Relaxed structures: R-3c Al2O3(0001) on P63/mmc WS2(0001)

4 cells of Al2O3(0001) on 9 of WS2(0001), with [11-20] along [11-20]; the film is strained by +0.0% and +0.0% in the plane and +0.1% along its normal. The learned potential PET-MAD placed the film on the substrate, for up to three pairs of terminations. DFT then relaxed up to 6 Å on each side of the interface, with the rest of the substrate held and the rest of the film rigid, and the same atoms of each slab alone.

The interface (64 Al, 96 O, 72 S and 36 W atoms), relaxed in r2SCAN+rVV10:
268
Lattice="9.5022 0 0 -4.7511 8.2292 0 0 0 53.76" pbc="T T F"
S 1.585 0.913 6.922
S 4.752 0.913 6.922
S 7.92 0.913 6.922
S 0.001 3.656 6.922
S 3.169 3.656 6.922
S 6.336 3.656 6.922
S -1.583 6.399 6.922
S 1.585 6.399 6.922
S 4.752 6.399 6.922
W -0.001 1.827 8.483
W 3.167 1.827 8.483
W 6.334 1.827 8.483
W -1.584 4.57 8.483
W 1.583 4.57 8.483
W 4.751 4.57 8.483
W -3.168 7.314 8.483
W 0 7.314 8.483
W 3.167 7.314 8.483
S 1.584 0.914 10.046
S 4.751 0.914 10.046
S 7.919 0.914 10.046
S 0 3.657 10.046
S 3.168 3.657 10.046
S 6.335 3.657 10.046
S -1.584 6.4 10.046
S 1.584 6.4 10.046
S 4.751 6.4 10.046
S 0 1.829 13.098
S 3.167 1.829 13.098
S 6.335 1.829 13.098
S -1.584 4.572 13.098
S 1.584 4.572 13.098
S 4.751 4.572 13.098
S -3.167 7.315 13.098
S 0 7.315 13.098
S 3.167 7.315 13.098
W 1.584 0.914 14.66
W 4.751 0.914 14.66
W 7.918 0.914 14.66
W 0 3.657 14.66
W 3.167 3.657 14.66
W 6.335 3.657 14.66
W -1.584 6.401 14.66
W 1.584 6.401 14.66
W 4.751 6.401 14.66
S 0 1.829 16.222
S 3.167 1.829 16.222
S 6.335 1.829 16.222
S -1.584 4.572 16.222
S 1.584 4.572 16.222
S 4.751 4.572 16.222
S -3.167 7.315 16.222
S 0 7.315 16.222
S 3.167 7.315 16.222
S 1.584 0.914 19.308
S 4.751 0.914 19.308
S 7.918 0.914 19.308
S 0 3.657 19.308
S 3.167 3.657 19.308
S 6.335 3.657 19.308
S -1.584 6.401 19.308
S 1.584 6.401 19.308
S 4.751 6.401 19.308
W 0 1.829 20.87
W 3.167 1.829 20.87
W 6.335 1.829 20.87
W -1.584 4.572 20.87
W 1.584 4.572 20.87
W 4.751 4.572 20.87
W -3.167 7.315 20.87
W 0 7.315 20.87
W 3.167 7.315 20.87
S 1.584 0.914 22.432
S 4.751 0.914 22.432
S 7.918 0.914 22.432
S 0 3.657 22.432
S 3.167 3.657 22.432
S 6.335 3.657 22.432
S -1.584 6.401 22.432
S 1.584 6.401 22.432
S 4.751 6.401 22.432
S 3.157 1.82 25.52
S -1.595 4.569 25.526
S 1.574 4.573 25.52
S 4.751 4.568 25.52
S -3.171 7.315 25.526
S -0.005 7.306 25.526
S -0.023 1.811 25.566
S 6.349 1.817 25.566
S 3.157 7.333 25.565
W 1.589 0.906 27.102
W 4.734 0.905 27.087
W -0.006 3.666 27.088
W 3.161 3.654 27.079
W 6.327 3.666 27.102
W -1.59 6.397 27.093
W 1.568 6.389 27.101
W 4.755 6.39 27.088
W 7.912 0.91 27.164
S 3.173 1.828 28.651
S 6.276 1.841 28.679
S 0.034 1.861 28.679
S -1.582 4.572 28.661
S 1.574 4.557 28.65
S 4.736 4.577 28.651
S -3.175 7.302 28.661
S -0.014 7.316 28.661
S 3.172 7.257 28.679
Al 5.553 2.245 31.266
Al 0.735 2.256 31.262
Al 3.155 6.423 31.268
O -0.111 0.828 31.607
O 4.647 0.849 31.587
O 2.407 2.249 31.578
O 7.213 2.227 31.608
O -0.021 3.739 31.587
O 4.723 3.697 31.578
O -2.488 4.943 31.597
O 2.311 4.979 31.579
O 0.084 6.34 31.597
O 4.818 6.338 31.587
O -2.409 7.869 31.598
O 2.339 7.87 31.607
Al -1.605 6.383 31.804
Al -1.6 3.635 32.466
Al 3.147 3.641 32.461
Al -3.986 7.757 32.467
Al 0.776 7.762 32.466
Al 3.124 0.924 32.716
Al 0.804 5.02 32.716
Al 5.512 4.981 32.716
Al 7.898 0.899 32.756
O 1.5 0.802 33.748
O 6.25 0.796 33.745
O -0.869 2.377 33.745
O 3.869 2.352 33.737
O 6.429 3.635 33.748
O 1.669 3.661 33.737
O 3.903 4.911 33.738
O -0.872 4.961 33.699
O -3.204 6.462 33.7
O 1.511 6.488 33.747
O -0.736 7.73 33.699
O 4.059 7.751 33.745
Al 0.776 2.277 34.597
Al 5.513 2.27 34.597
Al 3.151 6.377 34.597
Al -1.604 6.385 34.653
Al -1.613 3.628 35.067
Al 3.147 3.641 35.06
Al -3.986 7.77 35.067
Al 0.787 7.755 35.066
O 0.042 1.01 35.913
O 4.793 1.01 35.913
O 2.228 2.268 35.913
O 6.979 2.268 35.913
O 0.044 3.531 35.913
O 4.795 3.531 35.913
O -2.333 5.124 35.913
O 2.418 5.124 35.913
O -0.148 6.383 35.913
O 4.604 6.383 35.913
O -2.332 7.646 35.913
O 2.419 7.646 35.913
Al 3.147 0.898 36.753
Al 7.898 0.898 36.753
Al 0.771 5.013 36.753
Al 5.522 5.013 36.753
Al 0.771 2.27 37.234
Al 5.523 2.27 37.234
Al -1.604 6.384 37.234
Al 3.147 6.384 37.234
O 1.69 0.899 38.075
O 6.441 0.899 38.075
O -0.875 2.159 38.074
O 3.876 2.159 38.074
O 1.499 3.751 38.073
O 6.25 3.751 38.073
O -0.685 5.014 38.075
O 4.066 5.014 38.075
O -3.25 6.274 38.074
O 1.501 6.274 38.074
O -0.877 7.866 38.073
O 3.874 7.866 38.073
Al -1.604 3.641 38.912
Al 3.147 3.641 38.912
Al -3.98 7.756 38.912
Al 0.771 7.756 38.912
Al 3.147 0.898 39.395
Al 7.898 0.898 39.395
Al 0.771 5.013 39.395
Al 5.522 5.013 39.395
O 0.044 0.788 40.234
O 4.795 0.788 40.234
O 2.418 2.381 40.233
O 7.169 2.381 40.233
O -0.148 3.64 40.234
O 4.604 3.64 40.234
O -2.332 4.903 40.234
O 2.419 4.903 40.234
O 0.042 6.496 40.233
O 4.793 6.496 40.233
O -2.523 7.754 40.234
O 2.228 7.754 40.234
Al 0.771 2.27 41.073
Al 5.522 2.27 41.073
Al -1.604 6.384 41.073
Al 3.147 6.384 41.073
Al -1.604 3.641 41.555
Al 3.147 3.641 41.555
Al -3.98 7.756 41.555
Al 0.771 7.756 41.555
O 1.499 1.008 42.393
O 6.25 1.008 42.393
O -0.685 2.271 42.395
O 4.066 2.271 42.395
O 1.501 3.53 42.395
O 6.252 3.53 42.395
O -0.877 5.123 42.393
O 3.874 5.123 42.393
O -3.061 6.385 42.395
O 1.69 6.385 42.395
O -0.875 7.645 42.395
O 3.876 7.645 42.395
Al 3.147 0.898 43.239
Al 7.898 0.898 43.239
Al 0.771 5.013 43.239
Al 5.522 5.013 43.239
Al 0.771 2.269 43.697
Al 5.522 2.269 43.697
Al -1.604 6.384 43.697
Al 3.147 6.384 43.697
O -0.126 0.898 44.571
O 4.625 0.898 44.571
O 2.407 2.179 44.57
O 7.158 2.179 44.57
O 0.034 3.731 44.572
O 4.785 3.731 44.572
O -2.502 5.013 44.571
O 2.249 5.013 44.571
O 0.032 6.293 44.57
O 4.783 6.293 44.57
O -2.342 7.846 44.572
O 2.409 7.846 44.572
Al -1.604 3.642 45.572
Al 3.147 3.642 45.572
Al -3.98 7.756 45.572
Al 0.771 7.756 45.572
Al 3.146 0.899 45.835
Al 7.897 0.899 45.835
Al 0.771 5.013 45.835
Al 5.522 5.013 45.835
O 1.574 0.797 46.717
O 6.325 0.797 46.717
O -0.909 2.312 46.719
O 3.843 2.312 46.719
O 1.646 3.704 46.715
O 6.397 3.704 46.715
O -0.802 4.912 46.717
O 3.949 4.912 46.717
O -3.284 6.426 46.719
O 1.467 6.426 46.719
O -0.73 7.818 46.715
O 4.021 7.818 46.715
Al 0.77 2.271 46.908
Al 5.521 2.271 46.908
Al -1.605 6.386 46.908
Al 3.146 6.386 46.908

The strained slab of R-3c Al2O3(0001) alone (64 Al and 96 O atoms), relaxed in r2SCAN+rVV10:
160
Lattice="9.5022 0 0 -4.7511 8.2292 0 0 0 28.8" pbc="T T F"
Al 0.767 2.267 6.681
Al 5.518 2.267 6.681
Al -1.608 6.382 6.681
Al 3.142 6.381 6.681
O -0.107 0.832 6.834
O 4.644 0.832 6.834
O 2.447 2.228 6.834
O 7.198 2.227 6.834
O -0.039 3.741 6.834
O 4.712 3.741 6.834
O -2.482 4.947 6.834
O 2.268 4.946 6.834
O 0.071 6.342 6.834
O 4.822 6.342 6.834
O -2.414 7.856 6.834
O 2.337 7.856 6.833
Al -1.609 3.638 7.712
Al 3.143 3.638 7.712
Al -3.984 7.753 7.712
Al 0.767 7.753 7.712
Al 3.143 0.895 7.976
Al 7.894 0.895 7.976
Al 0.767 5.01 7.976
Al 5.518 5.01 7.976
O 1.504 0.805 8.981
O 6.255 0.805 8.982
O -0.868 2.36 8.981
O 3.883 2.36 8.981
O 1.665 3.636 8.981
O 6.416 3.636 8.982
O -0.872 4.919 8.981
O 3.88 4.919 8.981
O -3.243 6.474 8.981
O 1.508 6.474 8.982
O -0.711 7.751 8.981
O 4.04 7.751 8.981
Al 0.767 2.267 9.86
Al 5.518 2.267 9.86
Al -1.609 6.381 9.86
Al 3.143 6.381 9.86
Al -1.609 3.638 10.312
Al 3.143 3.638 10.312
Al -3.984 7.753 10.312
Al 0.767 7.753 10.312
O 0.038 1.007 11.16
O 4.789 1.007 11.16
O 2.224 2.265 11.161
O 6.975 2.265 11.161
O 0.039 3.529 11.161
O 4.79 3.529 11.161
O -2.337 5.121 11.16
O 2.414 5.121 11.16
O -0.152 6.38 11.161
O 4.599 6.38 11.161
O -2.336 7.643 11.161
O 2.415 7.643 11.161
Al 3.143 0.895 12
Al 7.894 0.895 12
Al 0.767 5.01 12
Al 5.518 5.01 12
Al 0.767 2.267 12.482
Al 5.518 2.267 12.482
Al -1.608 6.381 12.482
Al 3.143 6.381 12.482
O 1.686 0.896 13.322
O 6.437 0.896 13.322
O -0.879 2.156 13.322
O 3.872 2.156 13.322
O 1.494 3.748 13.32
O 6.246 3.748 13.32
O -0.69 5.011 13.322
O 4.062 5.011 13.322
O -3.254 6.271 13.322
O 1.497 6.271 13.322
O -0.881 7.863 13.32
O 3.87 7.863 13.32
Al -1.609 3.638 14.16
Al 3.143 3.638 14.16
Al -3.984 7.753 14.16
Al 0.767 7.753 14.16
Al 3.143 0.895 14.643
Al 7.894 0.895 14.643
Al 0.767 5.01 14.643
Al 5.518 5.01 14.643
O 0.039 0.785 15.481
O 4.79 0.785 15.481
O 2.414 2.378 15.481
O 7.165 2.378 15.481
O -0.152 3.637 15.481
O 4.599 3.637 15.481
O -2.336 4.9 15.481
O 2.415 4.9 15.481
O 0.038 6.493 15.481
O 4.789 6.493 15.481
O -2.527 7.751 15.481
O 2.224 7.751 15.481
Al 0.767 2.267 16.321
Al 5.518 2.267 16.321
Al -1.608 6.381 16.321
Al 3.143 6.381 16.321
Al -1.608 3.638 16.802
Al 3.143 3.638 16.802
Al -3.984 7.753 16.802
Al 0.767 7.753 16.802
O 1.494 1.006 17.641
O 6.246 1.006 17.641
O -0.69 2.268 17.643
O 4.062 2.268 17.643
O 1.497 3.527 17.642
O 6.248 3.527 17.642
O -0.881 5.12 17.641
O 3.87 5.12 17.641
O -3.065 6.382 17.643
O 1.686 6.382 17.643
O -0.879 7.642 17.642
O 3.872 7.642 17.642
Al 3.142 0.895 18.487
Al 7.894 0.895 18.487
Al 0.767 5.01 18.487
Al 5.518 5.01 18.487
Al 0.767 2.266 18.944
Al 5.518 2.266 18.944
Al -1.609 6.381 18.944
Al 3.142 6.381 18.944
O -0.13 0.895 19.818
O 4.621 0.895 19.818
O 2.403 2.176 19.817
O 7.154 2.176 19.817
O 0.029 3.728 19.819
O 4.78 3.728 19.819
O -2.506 5.01 19.818
O 2.245 5.01 19.818
O 0.027 6.29 19.817
O 4.779 6.29 19.817
O -2.346 7.843 19.819
O 2.405 7.843 19.819
Al -1.608 3.639 20.819
Al 3.143 3.639 20.819
Al -3.984 7.753 20.819
Al 0.767 7.753 20.819
Al 3.142 0.896 21.083
Al 7.893 0.896 21.083
Al 0.767 5.01 21.083
Al 5.518 5.01 21.083
O 1.57 0.794 21.965
O 6.321 0.794 21.965
O -0.913 2.308 21.966
O 3.838 2.308 21.966
O 1.641 3.701 21.963
O 6.393 3.701 21.963
O -0.806 4.909 21.965
O 3.945 4.909 21.965
O -3.288 6.423 21.966
O 1.463 6.423 21.966
O -0.734 7.815 21.963
O 4.017 7.815 21.963
Al 0.766 2.268 22.156
Al 5.517 2.268 22.156
Al -1.609 6.383 22.156
Al 3.142 6.383 22.156
